Relaxed structures from a DFT study of these cases:
- atomic C on the Al/Ni-terminated NiAl(110) surface; 1.4 C atoms/nm²
- subsurface interstitial C under the Al/Ni-terminated NiAl(110) surface; 1.4 C atoms/nm²
- inward diffusion of C at the Al/Ni-terminated NiAl(110) surface; 1.4 C atoms/nm²
- outward diffusion of C at the Al/Ni-terminated NiAl(110) surface; 1.4 C atoms/nm²
- the transition state for diffusion of C into the Al/Ni-terminated NiAl(110) surface; 1.4 C atoms/nm²

They can include metastable forms, forms that only their symmetry keeps from distorting, and reference structures, such as a clean host or a free molecule. Many lattices were held, and may come from another functional. Learned potentials proposed many of the starting structures, and made any amorphous part.

A slab (36 Al, 1 C and 36 Ni atoms), relaxed in rev-vdW-DF2 with the first 24 atoms held:
73
Lattice="8.6358 0 0 -2.8786 8.1419 0 0 0 23.7" pbc="T T F"
Ni 0 0 5.5
Al 6.237 0.678 5.5
Ni 3.838 1.357 5.5
Al 1.439 2.035 5.5
Ni -0.96 2.714 5.5
Al 5.277 3.392 5.5
Ni 2.879 4.071 5.5
Al 0.48 4.75 5.5
Ni -1.919 5.428 5.5
Al 4.318 6.106 5.5
Ni 1.919 6.785 5.5
Al -0.48 7.463 5.5
Al 4.318 0 7.535
Ni 1.919 0.678 7.535
Al -0.48 1.357 7.535
Ni 5.757 2.035 7.535
Al 3.358 2.714 7.535
Ni 0.959 3.392 7.535
Al -1.439 4.071 7.535
Ni 4.798 4.75 7.535
Al 2.399 5.428 7.535
Ni 0 6.106 7.535
Al -2.399 6.785 7.535
Ni 3.838 7.463 7.535
Al 6.23 0.691 9.572
Ni 3.827 1.361 9.568
Al 1.435 2.033 9.557
Ni -0.961 2.723 9.568
Al 5.277 3.392 9.58
Ni 2.88 4.062 9.568
Al 0.484 4.751 9.557
Ni -1.908 5.423 9.568
Al 4.324 6.094 9.572
Ni 1.922 6.787 9.562
Al -0.48 7.463 9.559
Ni 5.754 8.139 9.562
Al 4.315 0.012 11.596
Ni 1.901 0.679 11.579
Al 8.147 1.364 11.592
Ni 5.75 2.06 11.649
Al 3.361 2.712 11.625
Ni 0.959 3.392 11.572
Al 7.193 4.073 11.625
Ni 4.804 4.724 11.649
Al 2.407 5.421 11.592
Ni 0.017 6.105 11.579
Al 6.239 6.772 11.596
Ni 3.838 7.463 11.573
Ni 0.029 0.016 13.593
Al 6.248 0.645 13.593
Al 1.457 2.044 13.613
Al 0.461 4.74 13.613
Al 4.305 6.139 13.594
Ni 1.889 6.768 13.593
Al -0.48 7.463 13.613
Ni 3.851 1.353 13.656
Ni -0.952 2.703 13.652
Ni 2.87 4.081 13.652
Ni 6.703 5.431 13.656
Al 5.277 3.392 13.752
Ni 1.968 0.707 15.549
Ni -0.05 6.077 15.549
Ni 0.959 3.392 15.553
Ni 3.838 7.463 15.554
Ni 5.868 1.722 15.669
Ni 4.686 5.063 15.669
Al -0.396 1.322 15.78
Al 3.351 2.726 15.804
Al -1.434 4.058 15.804
Al 2.314 5.462 15.78
Al -2.364 6.875 15.779
Al 1.404 8.051 15.779
C 5.276 3.392 16.068

A slab (36 Al, 1 C and 36 Ni atoms), relaxed in rev-vdW-DF2 with the first 24 atoms held:
73
Lattice="8.6358 0 0 -2.8786 8.1419 0 0 0 23.7" pbc="T T F"
Ni 0 0 5.5
Al 6.237 0.678 5.5
Ni 3.838 1.357 5.5
Al 1.439 2.035 5.5
Ni -0.96 2.714 5.5
Al 5.277 3.392 5.5
Ni 2.879 4.071 5.5
Al 0.48 4.75 5.5
Ni -1.919 5.428 5.5
Al 4.318 6.106 5.5
Ni 1.919 6.785 5.5
Al -0.48 7.463 5.5
Al 4.318 0 7.535
Ni 1.919 0.678 7.535
Al -0.48 1.357 7.535
Ni 5.757 2.035 7.535
Al 3.358 2.714 7.535
Ni 0.959 3.392 7.535
Al -1.439 4.071 7.535
Ni 4.798 4.75 7.535
Al 2.399 5.428 7.535
Ni 0 6.106 7.535
Al -2.399 6.785 7.535
Ni 3.838 7.463 7.535
Ni 3.838 1.357 9.54
Ni 2.892 4.072 9.547
Ni -1.919 5.428 9.546
Ni 1.906 6.783 9.547
Ni 8.632 0.002 9.605
Al 6.235 0.676 9.572
Al 1.441 2.038 9.572
Ni -0.956 2.712 9.605
Al 5.283 3.39 9.556
Al 0.48 4.745 9.558
Al 4.317 6.111 9.558
Al -0.485 7.465 9.556
Al 4.337 0.004 11.588
Ni 1.953 0.67 11.586
Al -0.48 1.357 11.627
Ni 5.724 2.044 11.586
Al 3.34 2.71 11.588
Ni 0.969 3.412 11.591
Al 7.181 4.109 11.59
Ni 4.768 4.735 11.566
Al 2.399 5.428 11.589
Ni 0.03 6.121 11.566
Al -2.383 6.747 11.591
Ni 3.829 7.443 11.591
Ni 3.838 1.357 13.626
Al 5.186 3.421 13.643
Ni 2.82 4.052 13.628
Ni 1.978 6.803 13.628
Al -0.388 7.435 13.643
Al 6.22 0.686 13.682
C -0.479 1.357 13.702
Al 1.457 2.027 13.682
Ni 7.537 3.061 13.744
Al 0.509 4.827 13.65
Ni -1.919 5.428 13.671
Al 4.288 6.028 13.65
Ni -2.74 7.795 13.744
Ni 1.969 0.61 15.615
Ni 5.707 2.103 15.615
Ni 0.936 3.455 15.608
Ni 4.768 4.725 15.635
Ni 0.03 6.131 15.636
Ni 3.862 7.4 15.609
Al 4.366 0.006 15.787
Al 3.31 2.707 15.787
Al 2.399 5.428 15.807
Al -0.48 1.357 15.853
Al -1.458 4.132 15.932
Al 6.256 6.723 15.932

A slab (36 Al, 1 C and 36 Ni atoms), relaxed in rev-vdW-DF2 with the first 24 atoms held:
73
Lattice="8.6358 0 0 -2.8786 8.1419 0 0 0 23.7" pbc="T T F"
Ni 0 0 5.5
Al 6.237 0.678 5.5
Ni 3.838 1.357 5.5
Al 1.439 2.035 5.5
Ni -0.96 2.714 5.5
Al 5.277 3.392 5.5
Ni 2.879 4.071 5.5
Al 0.48 4.75 5.5
Ni -1.919 5.428 5.5
Al 4.318 6.106 5.5
Ni 1.919 6.785 5.5
Al -0.48 7.463 5.5
Al 4.318 0 7.535
Ni 1.919 0.678 7.535
Al -0.48 1.357 7.535
Ni 5.757 2.035 7.535
Al 3.358 2.714 7.535
Ni 0.959 3.392 7.535
Al -1.439 4.071 7.535
Ni 4.798 4.75 7.535
Al 2.399 5.428 7.535
Ni 0 6.106 7.535
Al -2.399 6.785 7.535
Ni 3.838 7.463 7.535
Ni 2.877 4.075 9.549
Al 4.318 6.106 9.541
Ni -2.877 8.138 9.549
Al 6.237 0.676 9.576
Ni 3.838 1.359 9.583
Al 1.439 2.035 9.577
Ni 7.676 2.712 9.583
Al 5.278 3.395 9.576
Al 0.475 4.743 9.571
Ni -1.913 5.438 9.559
Ni 1.913 6.775 9.559
Al -0.475 7.47 9.571
Ni 1.967 0.692 11.621
Al -0.462 1.313 11.606
Ni 5.756 2.035 11.598
Al 3.34 2.758 11.606
Ni 0.911 3.379 11.621
Al 7.169 4.103 11.614
Ni 4.777 4.816 11.569
Al 2.378 5.411 11.592
Ni 0 6.106 11.609
Al -2.378 6.802 11.592
Ni 3.858 7.397 11.569
Al 1.466 8.11 11.613
C 5.758 2.036 13.549
Ni 3.886 1.406 13.625
Ni 7.629 2.665 13.625
Ni 2.783 4.115 13.64
Ni -1.898 5.545 13.644
Ni 1.898 6.669 13.644
Ni -2.783 8.098 13.641
Al 6.37 0.301 13.727
Al 1.44 2.036 13.662
Al 5.144 3.771 13.729
Al 0.406 4.714 13.666
Al 4.318 6.107 13.685
Al -0.406 7.5 13.666
Ni 5.757 2.035 15.506
Ni 1.948 0.699 15.601
Ni 0.93 3.373 15.601
Ni 0 6.107 15.597
Ni 4.763 4.857 15.739
Ni 3.873 7.357 15.738
Al 8.163 1.325 15.805
Al 3.351 2.748 15.805
Al 7.179 4.092 15.805
Al 1.457 8.122 15.805
Al 2.351 5.403 15.86
Al -2.351 6.812 15.861

A slab (36 Al, 1 C and 36 Ni atoms), relaxed in rev-vdW-DF2 with the first 24 atoms held:
73
Lattice="8.6358 0 0 -2.8786 8.1419 0 0 0 23.7" pbc="T T F"
Ni 0 0 5.5
Al 6.237 0.678 5.5
Ni 3.838 1.357 5.5
Al 1.439 2.035 5.5
Ni -0.96 2.714 5.5
Al 5.277 3.392 5.5
Ni 2.879 4.071 5.5
Al 0.48 4.75 5.5
Ni -1.919 5.428 5.5
Al 4.318 6.106 5.5
Ni 1.919 6.785 5.5
Al -0.48 7.463 5.5
Al 4.318 0 7.535
Ni 1.919 0.678 7.535
Al -0.48 1.357 7.535
Ni 5.757 2.035 7.535
Al 3.358 2.714 7.535
Ni 0.959 3.392 7.535
Al -1.439 4.071 7.535
Ni 4.798 4.75 7.535
Al 2.399 5.428 7.535
Ni 0 6.106 7.535
Al -2.399 6.785 7.535
Ni 3.838 7.463 7.535
Al 5.263 3.433 9.539
Al 4.334 6.067 9.539
Al 6.237 0.679 9.569
Ni 3.801 1.37 9.554
Al 1.42 2.029 9.58
Ni -0.949 2.737 9.555
Ni 2.849 4.055 9.553
Al 0.48 4.75 9.583
Ni -1.888 5.445 9.553
Ni 1.91 6.762 9.556
Al -0.459 7.47 9.58
Ni -2.84 8.13 9.552
Al 4.307 0.014 11.643
C 6.237 0.679 11.625
Al -0.47 1.344 11.642
Al 3.274 2.739 11.635
Ni 0.896 3.365 11.649
Al -1.41 4.148 11.635
Ni 4.797 4.749 11.649
Al 2.368 5.351 11.636
Ni 0.062 6.134 11.649
Al -2.317 6.761 11.634
Ni 1.919 0.678 11.661
Ni 5.624 2.393 11.654
Ni 3.968 7.105 11.655
Al 6.238 0.679 13.683
Ni 3.797 1.394 13.692
Al 1.405 2.028 13.725
Ni -0.966 2.756 13.691
Ni 2.847 4.051 13.704
Al 0.481 4.75 13.712
Ni -1.886 5.447 13.704
Ni 1.926 6.744 13.692
Al -0.445 7.471 13.726
Ni -2.837 8.104 13.692
Al 5.258 3.447 13.764
Al 4.338 6.052 13.765
Ni 5.758 2.023 15.603
Ni 3.839 7.476 15.603
Ni 1.92 0.679 15.672
Ni 0.969 3.405 15.66
Ni 4.799 4.749 15.707
Ni -0.007 6.094 15.66
Al 8.15 1.363 15.816
Al 1.446 8.137 15.818
Al 3.357 2.716 15.859
Al -1.437 4.068 15.859
Al 2.398 5.432 15.859
Al -2.395 6.783 15.858

A slab (36 Al, 1 C and 36 Ni atoms), relaxed in rev-vdW-DF2 with the first 24 atoms held:
73
Lattice="8.6358 0 0 -2.8786 8.1419 0 0 0 23.7" pbc="T T F"
Ni 0 0 5.5
Al 6.237 0.678 5.5
Ni 3.838 1.357 5.5
Al 1.439 2.035 5.5
Ni -0.96 2.714 5.5
Al 5.277 3.392 5.5
Ni 2.879 4.071 5.5
Al 0.48 4.75 5.5
Ni -1.919 5.428 5.5
Al 4.318 6.106 5.5
Ni 1.919 6.785 5.5
Al -0.48 7.463 5.5
Al 4.318 0 7.535
Ni 1.919 0.678 7.535
Al -0.48 1.357 7.535
Ni 5.757 2.035 7.535
Al 3.358 2.714 7.535
Ni 0.959 3.392 7.535
Al -1.439 4.071 7.535
Ni 4.798 4.75 7.535
Al 2.399 5.428 7.535
Ni 0 6.106 7.535
Al -2.399 6.785 7.535
Ni 3.838 7.463 7.535
Ni 8.627 0.004 9.533
Al 1.447 2.075 9.523
Al -0.458 7.442 9.526
Al 6.244 0.678 9.588
Ni 3.855 1.363 9.58
Ni -0.937 2.716 9.586
Al 5.299 3.397 9.596
Ni 2.905 4.107 9.57
Al 0.487 4.746 9.572
Ni -1.896 5.434 9.59
Al 4.331 6.117 9.582
Ni 1.929 6.762 9.554
Ni 2.125 0.766 11.395
Al 8.134 1.359 11.613
Al 3.402 2.771 11.614
Ni 0.959 3.406 11.612
Al 2.388 5.419 11.619
Ni 0.008 6.082 11.605
Al 6.234 6.777 11.608
Ni 3.817 7.437 11.629
Al 1.486 8.121 11.613
Ni 5.786 2.023 11.688
Al 7.192 4.068 11.651
Ni 4.812 4.793 11.661
C 0.903 0.322 12.695
Ni 1.816 6.746 13.637
Al 6.11 0.644 13.732
Ni 3.785 1.357 13.651
Al 1.378 2.027 13.716
Ni 7.576 2.679 13.697
Al 5.201 3.377 13.704
Ni 2.776 4.022 13.655
Al 0.385 4.718 13.671
Ni 6.615 5.408 13.686
Al 4.185 6.038 13.721
Al -0.518 7.439 13.703
Ni 5.503 8.034 14.023
Ni 0.829 3.346 15.615
Ni 4.673 4.693 15.647
Ni -0.136 6.069 15.607
Ni 1.81 0.629 15.69
Ni 5.645 2.017 15.657
Ni 3.705 7.407 15.684
Al 3.242 2.665 15.822
Al 7.082 4.038 15.838
Al 2.271 5.385 15.831
Al 1.328 8.108 15.832
Al 8.017 1.354 15.96
Al 6.122 6.686 15.971

A slab (36 Al, 1 C and 36 Ni atoms), relaxed in rev-vdW-DF2 with the first 24 atoms held:
73
Lattice="8.6358 0 0 -2.8786 8.1419 0 0 0 23.7" pbc="T T F"
Ni 0 0 5.5
Al 6.237 0.678 5.5
Ni 3.838 1.357 5.5
Al 1.439 2.035 5.5
Ni -0.96 2.714 5.5
Al 5.277 3.392 5.5
Ni 2.879 4.071 5.5
Al 0.48 4.75 5.5
Ni -1.919 5.428 5.5
Al 4.318 6.106 5.5
Ni 1.919 6.785 5.5
Al -0.48 7.463 5.5
Al 4.318 0 7.535
Ni 1.919 0.678 7.535
Al -0.48 1.357 7.535
Ni 5.757 2.035 7.535
Al 3.358 2.714 7.535
Ni 0.959 3.392 7.535
Al -1.439 4.071 7.535
Ni 4.798 4.75 7.535
Al 2.399 5.428 7.535
Ni 0 6.106 7.535
Al -2.399 6.785 7.535
Ni 3.838 7.463 7.535
Ni 8.592 0.027 9.509
Ni 6.699 5.378 9.507
Al 4.263 6.091 9.532
Al 6.215 0.691 9.574
Ni 3.814 1.331 9.595
Al 1.439 2.034 9.598
Ni 7.67 2.714 9.553
Al 5.266 3.366 9.567
Ni 2.871 4.052 9.598
Al 0.486 4.755 9.599
Ni 1.89 6.81 9.61
Al -0.499 7.455 9.569
Al 6.077 6.724 11.373
Al -0.441 1.388 11.594
Ni 5.811 2.065 11.637
Al 3.406 2.703 11.647
Al -1.382 4.079 11.593
Ni 4.799 4.706 11.577
Al 2.439 5.453 11.642
Ni 3.826 7.498 11.591
Al 4.373 0.038 11.693
Ni 1.95 0.692 11.672
Ni 1.021 3.412 11.664
Ni 0.032 6.118 11.679
C -1.274 7.187 12.699
Ni 0.229 0.093 13.624
Ni -0.743 2.787 13.641
Ni -1.672 5.515 13.643
Al 4.523 6.166 13.642
Al 6.449 0.746 13.685
Ni 4.092 1.51 13.73
Al 5.506 3.498 13.673
Ni 3.1 4.14 13.668
Ni 2.192 6.829 13.716
Al 1.657 2.124 13.754
Al 0.709 4.815 13.752
Al -0.024 7.636 14.056
Ni 6.027 2.145 15.614
Ni 5.092 4.88 15.598
Ni 4.143 7.534 15.602
Ni 1.234 3.488 15.691
Ni 2.189 0.898 15.795
Al -0.235 1.443 15.819
Al -1.184 4.155 15.825
Ni 0.335 6.113 15.784
Al 4.662 0.112 15.944
Al 3.66 2.862 15.869
Al 2.71 5.511 15.862
Al -2.106 6.897 15.888

A slab (36 Al, 1 C and 36 Ni atoms), relaxed in rev-vdW-DF2 with the first 24 atoms held:
73
Lattice="8.6358 0 0 -2.8786 8.1419 0 0 0 23.7" pbc="T T F"
Ni 0 0 5.5
Al 6.237 0.678 5.5
Ni 3.838 1.357 5.5
Al 1.439 2.035 5.5
Ni -0.96 2.714 5.5
Al 5.277 3.392 5.5
Ni 2.879 4.071 5.5
Al 0.48 4.75 5.5
Ni -1.919 5.428 5.5
Al 4.318 6.106 5.5
Ni 1.919 6.785 5.5
Al -0.48 7.463 5.5
Al 4.318 0 7.535
Ni 1.919 0.678 7.535
Al -0.48 1.357 7.535
Ni 5.757 2.035 7.535
Al 3.358 2.714 7.535
Ni 0.959 3.392 7.535
Al -1.439 4.071 7.535
Ni 4.798 4.75 7.535
Al 2.399 5.428 7.535
Ni 0 6.106 7.535
Al -2.399 6.785 7.535
Ni 3.838 7.463 7.535
Ni 3.822 1.417 9.514
Ni 2.895 4.011 9.514
Al 6.22 0.704 9.577
Al 1.42 2.02 9.57
Ni -0.96 2.714 9.57
Al 5.297 3.408 9.57
Al 0.497 4.724 9.577
Ni -1.881 5.438 9.571
Al 4.336 6.073 9.577
Ni 1.919 6.785 9.597
Al -0.498 7.497 9.577
Ni 5.719 8.132 9.571
Al 4.182 0.378 11.641
Ni 1.818 0.719 11.639
Al 8.093 1.326 11.622
Ni 5.79 2.144 11.634
Al 3.358 2.714 11.626
Ni 0.926 3.285 11.634
Al -1.376 4.103 11.622
Ni 4.899 4.71 11.639
Al 2.534 5.05 11.641
Ni 0.04 6.142 11.631
Al -2.399 6.785 11.619
C 1.92 6.786 11.577
Ni 3.799 7.428 11.632
Ni 1.919 6.786 13.569
Al 6.216 0.714 13.681
Ni 3.809 1.434 13.743
Al 1.412 2.021 13.704
Ni -0.96 2.715 13.658
Al 5.304 3.408 13.704
Ni 2.907 3.995 13.743
Al 0.501 4.716 13.681
Ni -1.888 5.437 13.652
Al 4.337 6.067 13.68
Al -0.499 7.504 13.679
Ni 5.725 8.134 13.651
Ni 1.912 0.685 15.637
Ni 5.757 2.049 15.633
Ni 0.96 3.381 15.633
Ni 4.805 4.745 15.638
Ni -0.002 6.111 15.57
Ni 3.84 7.461 15.571
Al 8.148 1.353 15.824
Al -1.432 4.078 15.824
Al 2.393 5.445 15.775
Al -2.399 6.786 15.803
Al 1.445 8.127 15.775
Al 3.358 2.715 15.896

A slab (36 Al, 1 C and 36 Ni atoms), relaxed in rev-vdW-DF2 with the first 24 atoms held:
73
Lattice="8.6358 0 0 -2.8786 8.1419 0 0 0 23.7" pbc="T T F"
Ni 0 0 5.5
Al 6.237 0.678 5.5
Ni 3.838 1.357 5.5
Al 1.439 2.035 5.5
Ni -0.96 2.714 5.5
Al 5.277 3.392 5.5
Ni 2.879 4.071 5.5
Al 0.48 4.75 5.5
Ni -1.919 5.428 5.5
Al 4.318 6.106 5.5
Ni 1.919 6.785 5.5
Al -0.48 7.463 5.5
Al 4.318 0 7.535
Ni 1.919 0.678 7.535
Al -0.48 1.357 7.535
Ni 5.757 2.035 7.535
Al 3.358 2.714 7.535
Ni 0.959 3.392 7.535
Al -1.439 4.071 7.535
Ni 4.798 4.75 7.535
Al 2.399 5.428 7.535
Ni 0 6.106 7.535
Al -2.399 6.785 7.535
Ni 3.838 7.463 7.535
Ni 3.834 1.358 9.54
Ni 2.874 4.062 9.55
Ni 1.903 6.785 9.538
Al 6.239 0.68 9.567
Al 1.432 2.027 9.584
Ni -0.953 2.724 9.579
Al 5.276 3.391 9.556
Al 0.474 4.751 9.574
Ni 6.709 5.424 9.566
Al 4.311 6.106 9.564
Al -0.493 7.462 9.577
Ni 5.743 8.131 9.598
Al 4.313 0.02 11.554
Al -0.478 1.363 11.617
Ni 5.755 2.065 11.587
Al 3.344 2.702 11.585
Ni 0.947 3.407 11.633
Al -1.444 4.087 11.62
Ni 4.781 4.725 11.583
Al 2.399 5.414 11.556
Ni -0.011 6.106 11.631
Al 6.238 6.767 11.627
Ni 3.841 7.456 11.612
Ni 1.921 0.656 11.651
Ni 2.051 6.84 13.478
Al 6.26 0.73 13.601
Ni 3.812 1.344 13.603
Al 5.257 3.384 13.625
Ni 2.857 4.057 13.584
Al 4.351 6.086 13.638
Al 1.43 2.036 13.66
Ni -0.953 2.75 13.652
Al 0.482 4.785 13.715
Ni 6.718 5.416 13.672
Al -0.467 7.432 13.721
Ni -2.865 8.138 13.658
C 1.05 6.464 15.003
Ni 3.735 7.509 15.536
Ni 1.818 0.676 15.605
Ni 5.68 2.001 15.552
Ni 0.904 3.347 15.599
Ni 4.777 4.687 15.574
Al 8.08 1.345 15.786
Al 3.293 2.692 15.764
Al 2.495 5.306 15.83
Al 6.011 6.822 15.838
Al 4.246 0.131 15.878
Al 7.079 3.923 15.858
Ni -0.436 5.987 15.898

A slab (36 Al, 1 C and 36 Ni atoms), relaxed in rev-vdW-DF2 with the first 24 atoms held:
73
Lattice="8.6358 0 0 -2.8786 8.1419 0 0 0 23.7" pbc="T T F"
Ni 0 0 5.5
Al 6.237 0.678 5.5
Ni 3.838 1.357 5.5
Al 1.439 2.035 5.5
Ni -0.96 2.714 5.5
Al 5.277 3.392 5.5
Ni 2.879 4.071 5.5
Al 0.48 4.75 5.5
Ni -1.919 5.428 5.5
Al 4.318 6.106 5.5
Ni 1.919 6.785 5.5
Al -0.48 7.463 5.5
Al 4.318 0 7.535
Ni 1.919 0.678 7.535
Al -0.48 1.357 7.535
Ni 5.757 2.035 7.535
Al 3.358 2.714 7.535
Ni 0.959 3.392 7.535
Al -1.439 4.071 7.535
Ni 4.798 4.75 7.535
Al 2.399 5.428 7.535
Ni 0 6.106 7.535
Al -2.399 6.785 7.535
Ni 3.838 7.463 7.535
Ni 2.873 4.063 9.55
Al 6.229 0.674 9.554
Ni 3.833 1.367 9.552
Al 1.426 2.032 9.569
Ni 7.664 2.711 9.573
Al 5.275 3.401 9.559
Al 0.47 4.735 9.573
Ni -1.913 5.43 9.59
Al 4.319 6.098 9.556
Ni 1.906 6.774 9.554
Al -0.497 7.467 9.574
Ni 5.751 8.138 9.58
Ni 1.872 0.701 11.627
Al 8.123 1.35 11.621
Ni 5.707 2.036 11.561
Al 3.338 2.721 11.599
Ni 0.942 3.357 11.617
Al 7.191 4.041 11.641
Ni 4.79 4.749 11.597
Al 2.383 5.403 11.582
Ni -0.029 6.087 11.599
Al 6.219 6.804 11.643
Ni 3.804 7.43 11.555
Al 1.389 8.13 11.566
Al 6.117 0.629 13.491
Ni 3.832 1.362 13.609
Al 5.297 3.417 13.616
Ni 2.903 4.104 13.643
Al 0.484 4.736 13.626
Ni -1.886 5.439 13.644
Al 4.352 6.108 13.619
Ni 1.917 6.752 13.573
Al -0.474 7.468 13.626
Al 1.492 2.066 13.706
Ni -0.015 0.094 13.766
Ni -0.914 2.633 13.773
C 7.307 1.067 15.006
Ni 2.158 0.656 15.602
Ni 5.86 2.19 15.571
Ni 1.127 3.571 15.61
Ni 4.929 4.795 15.589
Ni 0.143 6.143 15.559
Ni 4.039 7.426 15.573
Al 4.468 0.01 15.715
Al 3.482 2.763 15.759
Al -1.295 4.159 15.836
Al 2.548 5.513 15.793
Al -2.219 6.805 15.829
Al 0.08 1.554 16.264
